Relaxed structures from a DFT study of these cases:
- a Si dangling bond (backed by two Ge and one O) with added CH3 near the interface of HfO2/SiO2 on Si0.75Ge0.25(001) strained to Si
- a Si dangling bond (backed by two Ge and one O) near the interface of HfO2/SiO2 on Si0.75Ge0.25(001) strained to Si

They can include metastable forms and reference structures, such as a clean host or a free molecule. Learned potentials proposed many of the starting structures, and made any amorphous part.

A periodic cell (CGe22H6Hf33O130Si100), relaxed in r2SCAN:
292
Lattice="10.8885 0 0 0 10.8885 0 1.0626 -0.3853 38.1647" pbc="T T T"
O 2.846 2.761 0.072
O 8.285 8.144 0.127
Si 4.042 3.866 0.231
Si 4.056 9.318 0.219
Si 9.463 9.265 0.213
Si 1.601 1.739 0.321
Si 1.931 7.005 0.322
Si 7.198 6.971 0.408
Si 7.511 1.818 0.498
Si 9.156 3.573 0.499
Ge 2.853 0.032 1.494
Si 0.208 8.118 1.522
Si 8.497 0.045 1.64
Si 5.672 2.773 1.61
Ge 5.56 8.15 1.629
Ge 8.301 5.385 1.741
Si 3.047 5.482 1.658
Ge 0.072 2.732 1.769
Si 4.286 1.36 2.924
Si 1.527 9.513 2.947
Ge 1.545 4.187 3.015
Si 9.786 6.782 2.987
Ge 6.996 9.595 2.961
Si 6.91 4.085 3.138
Si 4.32 6.786 3.119
Si 9.758 1.279 3.177
Si 5.601 0.03 4.368
Ge 2.927 2.712 4.36
Si 8.339 2.704 4.429
Si 0.19 5.494 4.444
Si 2.901 8.191 4.367
Ge 8.379 8.154 4.357
Si 5.639 5.457 4.52
Si 0.26 10.827 4.458
Si 1.579 1.351 5.805
Si 6.967 1.355 5.751
Si 4.25 4.086 5.787
Si 9.723 4.084 5.786
Si 1.558 6.844 5.757
Si 7.026 6.82 5.831
Si 4.274 9.539 5.767
Si 9.736 9.509 5.77
Ge 8.351 -0.007 7.134
Ge 5.605 2.703 7.147
Si 2.957 0.029 7.168
Si 0.201 2.72 7.161
Ge 2.898 5.469 7.16
Si 8.398 5.463 7.175
Ge 11.059 8.136 7.171
Si 5.644 8.186 7.169
Si 9.727 1.36 8.528
Si 1.535 4.094 8.549
Ge 6.989 4.109 8.543
Si 4.305 6.809 8.548
Ge 1.559 9.556 8.544
Si 4.284 1.359 8.589
Si 9.714 6.789 8.602
Si 7.002 9.527 8.561
Si 5.683 0.018 9.935
Si 11.028 -0.008 9.913
Si 2.939 2.783 9.903
Si 5.622 5.459 9.947
Si 8.351 8.175 9.946
Ge 8.35 2.69 9.952
Si 11.087 5.437 9.952
Ge 2.951 8.164 9.959
Si 1.544 1.386 11.136
Si 9.693 4.103 11.289
Si 1.552 6.796 11.331
Si 6.976 6.819 11.292
Si 4.364 9.551 11.29
Si 6.992 1.333 11.4
Si 4.3 4.104 11.361
Si 9.686 9.534 11.356
Ge 2.949 0.097 12.512
Ge 11.048 2.649 12.551
Si 2.967 5.523 12.708
Ge 8.324 5.465 12.699
Si 11.087 8.171 12.686
Si 8.328 -0.033 12.803
Si 5.652 2.722 12.766
Ge 5.672 8.18 12.753
Ge 1.554 4.062 13.892
Si 1.636 9.586 13.882
Si 4.278 1.321 14.082
Si 9.759 1.309 14.073
Si 9.734 6.839 14.084
Si 6.974 4.092 14.168
Si 4.226 6.901 14.192
Ge 7.025 9.513 14.354
Si 2.632 2.493 15.238
Si 10.91 5.202 15.239
Si 0.537 0.167 15.307
Si 8.702 2.959 15.329
Si 3.248 8.759 15.361
Si 5.044 10.407 15.407
Si 5.83 5.749 15.454
Si 8.244 7.823 15.632
O 1.561 1.365 15.751
O 9.808 4.092 15.808
O 7.055 6.739 15.895
H 0.79 5.812 16.345
O 3.062 3.294 16.583
O 8.168 2.185 16.668
O 11.178 10.236 16.714
H 5.283 -0.049 16.815
O 2.464 8.64 16.832
O 5.105 5.402 16.875
O 8.891 8.065 17.129
Si 1.265 9.354 17.687
Si 2.59 3.371 18.128
O 6.472 3.549 18.053
Si 7.854 2.711 18.166
O 1.065 3.965 18.238
O 10.026 5.899 18.166
Si 5.308 4.648 18.281
Si 9.779 7.488 18.367
O 11.211 8.24 18.388
O 2.68 1.892 18.749
O 9.223 3.456 18.661
O 3.822 4.211 18.8
Si 10.499 4.479 18.813
O 1.951 10.256 18.844
O 7.442 1.496 19.127
O 5.942 5.575 19.451
Si 2.058 0.749 19.688
O 8.997 7.731 19.797
O 0.558 1.273 20.052
O 6.659 10.069 20.146
Si 7.524 0.545 20.416
O 10.726 4.727 20.384
O 9.12 0.254 20.604
O 2.919 0.563 21.039
Si 6.384 5.187 20.964
Si 10.383 1.03 21.218
O 7.828 4.53 21.236
Si 9.194 7.988 21.39
Hf 5.995 8.797 21.476
O 5.282 4.154 21.595
O 6.38 6.659 21.67
O 10.364 8.951 21.747
O 7.067 1.212 21.807
O 3.248 5.754 21.824
Hf 9.713 4.461 21.99
O 4.142 8.228 22.041
O 10.025 2.414 22.063
O 9.321 6.578 22.244
O 7.854 8.569 22.218
O 2.849 3.137 22.325
O 1.544 7.692 22.313
Si 3.886 4.361 22.351
O 11.037 0.278 22.5
Si 3.009 7.181 22.53
O 5.387 10.275 22.739
Hf 3.144 1.03 22.948
O 11.288 4.811 23.306
Hf 0.689 9.231 23.286
Hf 7.578 6.634 23.494
O 2.58 9.951 23.452
Hf 6.574 0.847 23.696
O 4.899 1.955 23.744
O 1.587 1.81 23.893
O 3.837 4.596 24.009
O 6.466 5.006 23.979
Hf 10.431 1.537 24.12
O 8.856 4.861 24.112
O 8.404 1.979 24.167
O 3.342 7.204 24.206
O 5.875 7.614 24.198
Hf 1.842 3.825 24.332
Hf 4.434 9.191 24.287
O 11.457 7.827 24.822
Hf 10.426 6.03 24.892
O 8.726 7.451 24.947
O 10.632 10.599 24.896
Hf 5.035 5.921 25.142
O 6.215 10.145 25.054
O 3.712 0.334 25.218
Hf 7.498 3.604 25.171
O 10.996 3.07 25.418
O 1.376 5.478 25.625
O 6.577 1.669 25.706
Hf 4.538 2.196 25.879
O 2.713 3.008 26.058
O 5.583 4.01 26.09
Hf 2.151 7.315 26.169
O 3.712 8.769 26.19
O 6.695 6.272 26.481
O 3.755 6.022 26.666
O 8.598 9.769 26.682
O 9.786 5.995 26.767
Hf 6.813 -0.247 26.919
Hf 8.294 7.586 26.942
Hf 10.518 10.416 26.949
O 1.452 0.773 27.009
O 1.278 9.118 27.028
O 7.993 3.757 27.063
Hf 3.017 10.471 27.064
O 9.921 1.45 27.192
Hf 0.937 2.713 27.315
O 4.688 0.888 27.512
O 6.491 8.814 27.72
Hf 6.506 4.916 28.049
O 1.938 6.9 28.229
O 9.971 7.946 28.176
O 7.263 1.132 28.351
O 10.388 3.913 28.358
Hf 8.874 2.495 28.533
O 2.239 3.791 28.476
O 4.902 3.667 28.614
Hf 3.376 5.472 28.65
O 8.02 6.173 28.705
Hf 9.954 5.855 28.907
O 5.221 6.388 29.006
O 2.771 9.715 29.026
O 10.618 10.333 29.035
Hf 0.832 8.511 29.137
Hf 5.595 1.88 29.363
O 0.926 1.866 29.504
O 7.297 3.47 29.559
Hf 5.763 8.326 29.553
O 5.406 10.48 29.82
O 3.728 1.504 30.055
O 11.063 6.94 30.273
O 9.278 1.884 30.429
Hf 2.358 2.969 30.355
O 2.904 5.116 30.537
O 7.379 8.207 30.532
Hf 10.899 0.492 30.741
Hf 3.603 10.357 30.68
O 9.534 4.672 30.884
O 0.922 9.362 31.046
O 4.4 8.467 31.055
O 5.848 2.51 31.396
Hf 7.927 3.249 31.547
O 1.949 0.855 31.758
O 1.051 3.691 31.8
Si 10.574 4.509 32.1
Si 7.707 8.408 32.101
O 3.496 3.381 32.226
O 7.072 4.935 32.224
Hf 11.16 7.874 32.303
O 9.879 0.095 32.431
O 2.388 7.217 32.426
O 9.168 7.846 32.365
O 7.459 9.955 32.477
Hf 2.508 5.186 32.611
Si 4.829 2.607 32.671
O 7.803 1.71 32.779
O 11.231 5.817 32.772
O 6.496 7.594 32.917
O 3.213 9.84 32.868
O 4.263 1.122 33.046
Si 8.407 0.252 33.076
Si 2.749 0.48 33.148
O 4.719 5.945 33.093
Hf 4.046 7.951 33.131
O 9.753 3.593 33.2
Si 6.369 5.94 33.242
O 5.434 3.334 34.002
O 11.19 8.725 34.095
O 1.92 0.787 34.462
O 2.428 5.178 34.572
O 8.268 0.085 34.702
O 7.179 5.838 34.657
Si 9.982 3.451 34.861
O 3.412 7.58 34.99
O 11.504 2.894 35.201
O 8.781 2.537 35.398
O 9.648 4.932 35.4
O 9.244 7.478 35.399
O 3.484 2.547 35.478
Si 5.108 2.816 35.531
Si 10.749 8.136 35.524
Si 1.95 1.97 35.581
Si 8.486 6.061 35.611
Si 2.423 6.42 35.607
Si 7.81 1.268 35.702
O 6.197 1.591 35.664
O 11.807 6.965 35.874
H 6.002 8.384 36.227
H 5.338 10.031 36.161
O 5.432 3.805 36.789
O 10.81 9.199 36.782
C 5.928 9.336 36.76
H 6.93 9.739 36.885
O 1.848 1.276 37.04
O 2.802 5.82 37.075
O 7.872 5.964 37.111
O 8.15 0.805 37.203
H 10.702 3.621 37.339
O 3.924 7.876 38.033

A periodic cell (CGe22H6Hf33O130Si100), relaxed in r2SCAN:
292
Lattice="10.8885 0 0 0 10.8885 0 1.0626 -0.3853 38.1647" pbc="T T T"
O 2.852 2.766 0.075
O 8.291 8.149 0.13
Si 4.048 3.872 0.234
Si 4.062 9.323 0.223
Si 9.468 9.271 0.216
Si 1.606 1.745 0.324
Si 1.937 7.011 0.326
Si 7.203 6.976 0.412
Si 7.517 1.824 0.501
Si 9.162 3.579 0.503
Ge 2.859 0.037 1.496
Si 0.213 8.124 1.525
Si 8.503 0.051 1.643
Si 5.678 2.779 1.613
Ge 5.566 8.156 1.633
Ge 8.307 5.391 1.744
Si 3.052 5.488 1.661
Ge 0.078 2.738 1.773
Si 4.292 1.365 2.927
Si 1.532 9.519 2.95
Ge 1.551 4.192 3.018
Si 9.791 6.787 2.99
Ge 7.002 9.601 2.965
Si 6.916 4.091 3.141
Si 4.325 6.792 3.123
Si 9.764 1.285 3.181
Si 5.607 0.036 4.371
Ge 2.932 2.718 4.363
Si 8.345 2.709 4.432
Si 0.196 5.5 4.447
Si 2.906 8.197 4.37
Ge 8.384 8.16 4.361
Si 5.645 5.463 4.524
Si 0.265 10.832 4.462
Si 1.584 1.356 5.808
Si 6.972 1.36 5.754
Si 4.255 4.091 5.791
Si 9.729 4.09 5.79
Si 1.563 6.85 5.76
Si 7.031 6.826 5.834
Si 4.28 9.544 5.771
Si 9.742 9.515 5.773
Ge 8.357 -0.001 7.137
Si 2.962 0.035 7.172
Si 0.207 2.725 7.164
Ge 5.61 2.708 7.151
Ge 2.904 5.475 7.164
Si 8.404 5.468 7.178
Ge 11.064 8.142 7.174
Si 5.649 8.192 7.172
Si 9.733 1.366 8.531
Ge 6.994 4.114 8.547
Ge 1.565 9.561 8.548
Si 4.289 1.365 8.592
Si 1.54 4.1 8.553
Si 4.311 6.815 8.551
Si 9.719 6.795 8.605
Si 7.007 9.533 8.564
Si 5.688 0.024 9.939
Si 11.033 -0.002 9.916
Si 2.945 2.789 9.907
Si 8.357 8.18 9.949
Ge 8.355 2.696 9.955
Si 11.092 5.443 9.955
Si 5.628 5.465 9.95
Ge 2.957 8.17 9.962
Si 1.549 1.392 11.139
Si 9.698 4.109 11.293
Si 1.557 6.801 11.334
Si 6.981 6.825 11.295
Si 4.369 9.557 11.294
Si 6.998 1.339 11.403
Si 4.305 4.11 11.364
Si 9.692 9.54 11.359
Ge 2.955 0.102 12.516
Ge 11.053 2.655 12.555
Si 2.973 5.529 12.712
Ge 8.33 5.471 12.702
Si 11.092 8.176 12.689
Si 8.333 -0.028 12.806
Si 5.657 2.727 12.77
Ge 5.677 8.186 12.756
Ge 1.559 4.068 13.895
Si 1.641 9.592 13.885
Si 4.283 1.327 14.085
Si 9.764 1.315 14.076
Si 9.74 6.845 14.087
Si 6.979 4.098 14.171
Si 4.232 6.907 14.195
Ge 7.03 9.519 14.358
Si 2.638 2.499 15.241
Si 10.915 5.208 15.243
Si 0.542 0.173 15.31
Si 8.707 2.965 15.332
Si 3.253 8.765 15.364
Si 5.05 10.413 15.41
Si 5.835 5.755 15.458
Si 8.249 7.829 15.636
O 1.566 1.371 15.754
O 9.813 4.098 15.812
O 7.06 6.745 15.898
H 0.795 5.818 16.348
O 3.067 3.3 16.587
O 8.172 2.191 16.672
O 11.183 10.242 16.718
H 5.288 -0.043 16.818
O 2.469 8.646 16.836
O 5.11 5.408 16.879
O 8.896 8.071 17.132
Si 1.27 9.36 17.691
Si 2.595 3.377 18.131
O 6.477 3.555 18.057
Si 7.859 2.717 18.17
O 1.07 3.971 18.241
O 10.031 5.905 18.17
Si 5.313 4.654 18.285
Si 9.784 7.495 18.371
O 11.216 8.246 18.392
O 9.229 3.463 18.664
O 2.686 1.898 18.753
O 3.827 4.217 18.804
Si 10.505 4.485 18.816
O 1.956 10.263 18.848
O 7.447 1.502 19.13
O 5.947 5.582 19.454
Si 2.064 0.755 19.692
O 9.002 7.738 19.801
O 0.563 1.279 20.056
O 6.665 10.076 20.149
Si 7.529 0.551 20.419
O 10.732 4.733 20.388
O 9.125 0.261 20.608
O 2.924 0.57 21.043
Si 6.389 5.194 20.967
Si 10.388 1.037 21.222
O 7.833 4.537 21.239
Si 9.199 7.995 21.393
Hf 6 8.804 21.479
O 5.287 4.161 21.599
O 6.386 6.665 21.673
O 10.369 8.958 21.75
O 7.073 1.219 21.81
O 3.253 5.761 21.827
Hf 9.718 4.467 21.994
O 4.147 8.235 22.044
O 10.03 2.421 22.066
O 9.326 6.584 22.247
O 7.859 8.576 22.222
O 2.855 3.144 22.329
O 1.55 7.699 22.316
Si 3.891 4.368 22.354
O 11.042 0.284 22.503
Si 3.014 7.188 22.533
O 5.393 10.282 22.742
Hf 3.149 1.036 22.951
O 11.293 4.818 23.309
Hf 0.694 9.238 23.289
Hf 7.583 6.641 23.497
O 2.585 9.958 23.455
Hf 6.58 0.854 23.699
O 4.904 1.962 23.747
O 1.592 1.817 23.897
O 3.842 4.603 24.012
O 6.471 5.012 23.982
Hf 10.436 1.543 24.123
O 8.861 4.868 24.115
O 8.409 1.985 24.17
O 3.348 7.211 24.209
O 5.88 7.62 24.202
Hf 1.847 3.832 24.335
Hf 4.439 9.198 24.291
O 11.463 7.833 24.825
Hf 10.431 6.037 24.895
O 10.637 10.605 24.899
O 8.731 7.458 24.95
Hf 5.04 5.927 25.145
O 6.22 10.151 25.058
O 3.717 0.341 25.221
Hf 7.503 3.611 25.174
O 11.001 3.077 25.421
O 1.381 5.484 25.628
O 6.582 1.676 25.71
Hf 4.543 2.203 25.883
O 2.718 3.015 26.061
O 5.588 4.016 26.094
Hf 2.156 7.322 26.172
O 3.717 8.776 26.193
O 6.7 6.278 26.484
O 3.761 6.029 26.669
O 8.603 9.775 26.685
O 9.792 6.001 26.77
Hf 6.819 -0.24 26.922
Hf 8.299 7.593 26.945
O 1.458 0.779 27.013
O 1.283 9.125 27.032
Hf 10.523 10.423 26.953
O 7.998 3.763 27.066
Hf 3.022 10.478 27.067
O 9.927 1.456 27.195
Hf 0.942 2.72 27.319
O 4.693 0.895 27.515
O 6.497 8.821 27.724
Hf 6.512 4.923 28.053
O 1.943 6.907 28.232
O 9.977 7.954 28.179
O 7.268 1.138 28.355
O 10.393 3.919 28.361
Hf 8.879 2.502 28.536
O 2.245 3.798 28.479
O 4.907 3.674 28.618
Hf 3.382 5.479 28.653
O 8.026 6.18 28.708
Hf 9.959 5.862 28.91
O 5.227 6.395 29.009
O 2.776 9.722 29.029
O 10.623 10.34 29.038
Hf 0.837 8.518 29.14
Hf 5.6 1.886 29.366
O 0.932 1.873 29.507
O 7.302 3.477 29.562
Hf 5.768 8.333 29.556
O 5.411 10.487 29.823
O 3.733 1.511 30.059
O 11.069 6.947 30.276
O 9.284 1.891 30.432
Hf 2.364 2.976 30.358
O 2.909 5.123 30.54
O 7.384 8.213 30.535
Hf 10.905 0.499 30.744
Hf 3.608 10.364 30.683
O 9.54 4.679 30.887
O 0.928 9.369 31.049
O 4.406 8.474 31.059
O 5.853 2.517 31.399
Hf 7.932 3.255 31.55
O 1.954 0.861 31.762
O 1.057 3.698 31.803
Si 10.58 4.516 32.103
Si 7.712 8.414 32.104
O 3.502 3.388 32.229
O 7.077 4.942 32.227
Hf 11.165 7.881 32.306
O 9.885 0.102 32.434
O 2.393 7.224 32.43
O 9.173 7.852 32.369
O 7.465 9.962 32.48
Hf 2.514 5.193 32.614
Si 4.835 2.614 32.674
O 7.809 1.717 32.782
O 11.237 5.824 32.775
O 6.501 7.601 32.921
O 3.219 9.847 32.872
O 4.268 1.129 33.05
Si 8.413 0.259 33.079
O 4.725 5.952 33.096
Hf 4.052 7.958 33.135
Si 2.755 0.487 33.151
O 9.759 3.6 33.203
Si 6.375 5.946 33.245
O 5.44 3.342 34.005
O 11.195 8.732 34.098
O 1.926 0.795 34.465
O 2.433 5.185 34.576
O 8.273 0.091 34.705
O 7.184 5.844 34.66
Si 9.988 3.458 34.864
O 3.417 7.586 34.993
O 11.51 2.902 35.204
O 8.786 2.544 35.401
O 9.654 4.939 35.403
O 9.249 7.484 35.403
O 3.489 2.554 35.481
Si 5.114 2.824 35.534
Si 10.754 8.143 35.527
Si 1.956 1.978 35.584
Si 8.491 6.067 35.614
Si 2.428 6.427 35.61
Si 7.816 1.275 35.705
O 6.203 1.599 35.667
O 11.812 6.972 35.877
H 6.016 8.387 36.234
H 5.342 10.03 36.162
O 5.437 3.812 36.793
O 10.814 9.206 36.785
C 5.935 9.341 36.764
H 6.934 9.749 36.89
O 1.854 1.283 37.043
O 2.806 5.826 37.079
O 7.878 5.969 37.115
O 8.157 0.812 37.205
H 10.707 3.628 37.343
O 3.931 7.881 38.036

A periodic cell (CGe22H6Hf33O130Si100), relaxed in r2SCAN:
292
Lattice="10.8885 0 0 0 10.8885 0 1.0626 -0.3853 38.1647" pbc="T T T"
O 2.841 2.767 0.068
O 8.281 8.149 0.124
Si 4.037 3.872 0.227
Si 4.053 9.323 0.215
Si 9.458 9.272 0.209
Si 1.596 1.745 0.317
Si 1.927 7.012 0.319
Si 7.193 6.977 0.405
Si 7.507 1.825 0.494
Si 9.151 3.58 0.496
Ge 2.849 0.038 1.489
Si 0.203 8.124 1.518
Si 8.493 0.052 1.636
Si 5.668 2.78 1.606
Ge 5.556 8.156 1.626
Ge 8.296 5.391 1.738
Si 3.042 5.489 1.654
Ge 0.068 2.738 1.766
Si 4.282 1.366 2.92
Si 1.522 9.52 2.943
Ge 1.541 4.193 3.011
Si 9.781 6.788 2.983
Ge 6.992 9.602 2.958
Si 6.905 4.091 3.135
Si 4.315 6.792 3.116
Si 9.754 1.286 3.174
Si 5.597 0.037 4.364
Ge 2.922 2.718 4.356
Si 8.335 2.71 4.425
Si 0.186 5.5 4.44
Si 2.896 8.197 4.363
Ge 8.374 8.16 4.354
Si 5.635 5.464 4.517
Si 0.255 10.833 4.455
Si 6.962 1.361 5.747
Si 1.574 1.357 5.801
Si 4.245 4.092 5.784
Si 9.719 4.09 5.783
Si 7.021 6.826 5.827
Si 1.553 6.851 5.753
Si 4.27 9.545 5.764
Si 9.731 9.516 5.766
Ge 8.346 0 7.13
Ge 5.6 2.709 7.144
Si 2.952 0.036 7.165
Si 11.085 2.726 7.157
Ge 2.894 5.476 7.157
Si 8.393 5.469 7.172
Ge 11.054 8.143 7.167
Si 5.639 8.193 7.165
Si 9.723 1.367 8.524
Si 1.53 4.101 8.546
Ge 6.984 4.115 8.54
Si 4.301 6.815 8.544
Ge 1.554 9.562 8.541
Si 4.279 1.365 8.585
Si 9.709 6.795 8.598
Si 6.997 9.533 8.557
Si 5.678 0.024 9.932
Si 11.023 -0.001 9.91
Ge 8.345 2.697 9.949
Si 2.935 2.79 9.9
Si 11.082 5.443 9.948
Si 5.618 5.465 9.944
Si 8.347 8.181 9.942
Ge 2.947 8.171 9.955
Si 1.539 1.393 11.133
Si 9.688 4.11 11.285
Si 1.547 6.802 11.328
Si 6.971 6.826 11.288
Si 4.359 9.558 11.287
Si 6.988 1.34 11.396
Si 4.295 4.11 11.357
Si 9.682 9.541 11.353
Ge 2.945 0.103 12.509
Ge 11.043 2.656 12.548
Si 2.963 5.53 12.705
Ge 8.32 5.472 12.694
Ge 5.667 8.187 12.75
Si 11.082 8.177 12.682
Si 8.323 -0.027 12.8
Si 5.647 2.728 12.763
Ge 1.549 4.068 13.888
Si 1.631 9.592 13.878
Si 4.273 1.327 14.079
Si 9.754 1.316 14.07
Si 9.73 6.846 14.08
Si 6.97 4.099 14.163
Si 4.222 6.907 14.189
Ge 7.02 9.519 14.351
Si 2.628 2.499 15.235
Si 10.905 5.209 15.236
Si 0.532 0.173 15.304
Si 8.697 2.966 15.325
Si 3.243 8.765 15.357
Si 5.04 10.413 15.404
Si 5.826 5.755 15.451
Si 8.24 7.83 15.629
O 1.556 1.372 15.748
O 9.803 4.099 15.805
O 7.051 6.745 15.892
H 0.785 5.819 16.341
O 3.057 3.301 16.581
O 8.16 2.194 16.664
O 11.173 10.243 16.711
H 5.278 -0.043 16.811
O 2.459 8.645 16.829
O 5.103 5.406 16.872
O 8.886 8.073 17.125
Si 1.261 9.361 17.684
Si 2.584 3.378 18.125
O 6.462 3.549 18.057
Si 7.848 2.716 18.163
O 1.058 3.971 18.234
O 10.021 5.906 18.164
Si 5.302 4.653 18.279
Si 9.774 7.496 18.364
O 11.206 8.248 18.386
O 2.675 1.9 18.749
O 9.216 3.465 18.657
O 3.815 4.22 18.797
Si 10.493 4.486 18.809
O 1.948 10.264 18.839
O 7.443 1.498 19.121
O 5.937 5.582 19.448
Si 2.053 0.755 19.685
O 8.992 7.738 19.794
O 11.44 1.277 20.048
O 6.654 10.074 20.143
Si 7.52 0.55 20.413
O 10.72 4.733 20.381
O 9.114 0.257 20.605
O 2.913 0.569 21.037
Si 6.378 5.193 20.96
Si 10.378 1.035 21.216
O 7.823 4.536 21.233
Si 9.188 7.995 21.387
Hf 5.989 8.803 21.473
O 5.276 4.16 21.592
O 6.375 6.665 21.667
O 10.359 8.957 21.745
O 7.061 1.219 21.803
O 3.242 5.76 21.821
Hf 9.707 4.467 21.987
O 4.137 8.234 22.038
O 10.02 2.42 22.06
O 9.315 6.584 22.241
O 7.848 8.575 22.216
O 2.844 3.143 22.323
Si 3.881 4.367 22.348
O 1.539 7.698 22.311
O 11.034 0.284 22.497
Si 3.004 7.188 22.527
O 5.382 10.281 22.735
Hf 3.139 1.036 22.945
O 11.283 4.817 23.303
Hf 0.684 9.237 23.283
O 2.575 9.957 23.45
Hf 7.573 6.641 23.491
Hf 6.569 0.853 23.692
O 4.894 1.961 23.741
O 1.582 1.816 23.891
O 3.831 4.603 24.006
O 6.46 5.012 23.975
Hf 10.426 1.543 24.117
O 8.85 4.868 24.109
O 8.399 1.985 24.163
O 3.337 7.21 24.203
O 5.87 7.62 24.195
Hf 1.837 3.831 24.329
Hf 4.429 9.197 24.285
O 11.452 7.833 24.819
Hf 10.421 6.037 24.889
O 8.721 7.457 24.944
O 10.627 10.605 24.893
Hf 5.03 5.927 25.139
O 6.211 10.151 25.05
O 3.707 0.34 25.215
Hf 7.493 3.61 25.168
O 10.991 3.077 25.415
O 1.371 5.484 25.622
O 6.571 1.676 25.703
Hf 4.533 2.202 25.876
O 2.708 3.015 26.055
O 5.578 4.016 26.087
Hf 2.146 7.321 26.166
O 3.707 8.775 26.187
O 6.69 6.278 26.478
O 3.75 6.028 26.663
O 8.593 9.775 26.679
O 9.781 6.001 26.764
Hf 6.808 -0.241 26.915
Hf 8.289 7.592 26.939
Hf 10.513 10.422 26.947
O 1.447 0.779 27.006
O 1.273 9.124 27.025
O 7.988 3.763 27.06
Hf 3.012 10.477 27.061
O 9.916 1.456 27.189
Hf 0.932 2.719 27.312
O 4.683 0.894 27.509
O 6.486 8.821 27.717
Hf 6.501 4.922 28.047
O 1.933 6.906 28.226
O 9.967 7.953 28.173
O 7.258 1.138 28.348
O 10.383 3.919 28.354
Hf 8.869 2.502 28.53
O 2.235 3.797 28.473
O 4.897 3.674 28.611
Hf 3.372 5.478 28.647
O 8.016 6.18 28.702
Hf 9.949 5.862 28.904
O 5.217 6.394 29.003
O 2.766 9.721 29.023
O 10.613 10.339 29.032
Hf 0.827 8.518 29.134
Hf 5.59 1.886 29.36
O 0.921 1.873 29.5
Hf 5.758 8.333 29.55
O 7.291 3.476 29.556
O 5.402 10.487 29.817
O 3.723 1.51 30.052
O 11.058 6.947 30.27
O 9.273 1.891 30.425
Hf 2.353 2.975 30.352
O 2.898 5.122 30.534
O 7.374 8.214 30.529
Hf 10.894 0.498 30.738
Hf 3.598 10.364 30.677
O 9.529 4.679 30.88
O 0.916 9.369 31.043
O 4.396 8.474 31.052
O 5.842 2.517 31.392
Hf 7.921 3.255 31.544
O 1.944 0.862 31.755
O 1.046 3.698 31.797
Si 10.569 4.516 32.097
Si 7.702 8.414 32.098
O 3.491 3.387 32.223
O 7.067 4.942 32.221
Hf 11.154 7.88 32.3
O 9.874 0.102 32.428
O 2.382 7.224 32.423
O 9.163 7.852 32.362
O 7.454 9.961 32.475
Hf 2.503 5.193 32.608
Si 4.824 2.613 32.668
O 7.798 1.717 32.776
O 11.226 5.823 32.769
O 6.49 7.601 32.914
O 3.208 9.846 32.865
O 4.257 1.128 33.043
Si 8.402 0.259 33.073
Si 2.744 0.486 33.144
O 4.714 5.951 33.09
Hf 4.041 7.957 33.128
O 9.747 3.6 33.196
Si 6.364 5.946 33.238
O 5.429 3.341 33.998
O 11.184 8.732 34.092
O 1.915 0.795 34.458
O 2.422 5.185 34.57
O 8.264 0.092 34.699
O 7.173 5.845 34.654
Si 9.976 3.458 34.857
O 3.406 7.587 34.986
O 11.498 2.901 35.198
O 8.774 2.545 35.395
O 9.643 4.939 35.396
O 9.239 7.485 35.396
O 3.478 2.555 35.475
Si 5.103 2.823 35.528
Si 10.743 8.143 35.521
Si 1.945 1.978 35.577
Si 8.48 6.068 35.608
Si 2.417 6.427 35.603
Si 7.805 1.275 35.699
O 6.192 1.597 35.661
O 11.801 6.973 35.872
H 6.006 8.387 36.226
H 5.337 10.032 36.154
O 5.427 3.812 36.786
O 10.804 9.207 36.779
C 5.927 9.34 36.756
H 6.928 9.745 36.883
O 1.844 1.283 37.036
O 2.797 5.827 37.072
O 7.867 5.97 37.108
O 8.144 0.812 37.199
H 10.698 3.628 37.336
O 3.921 7.882 38.029
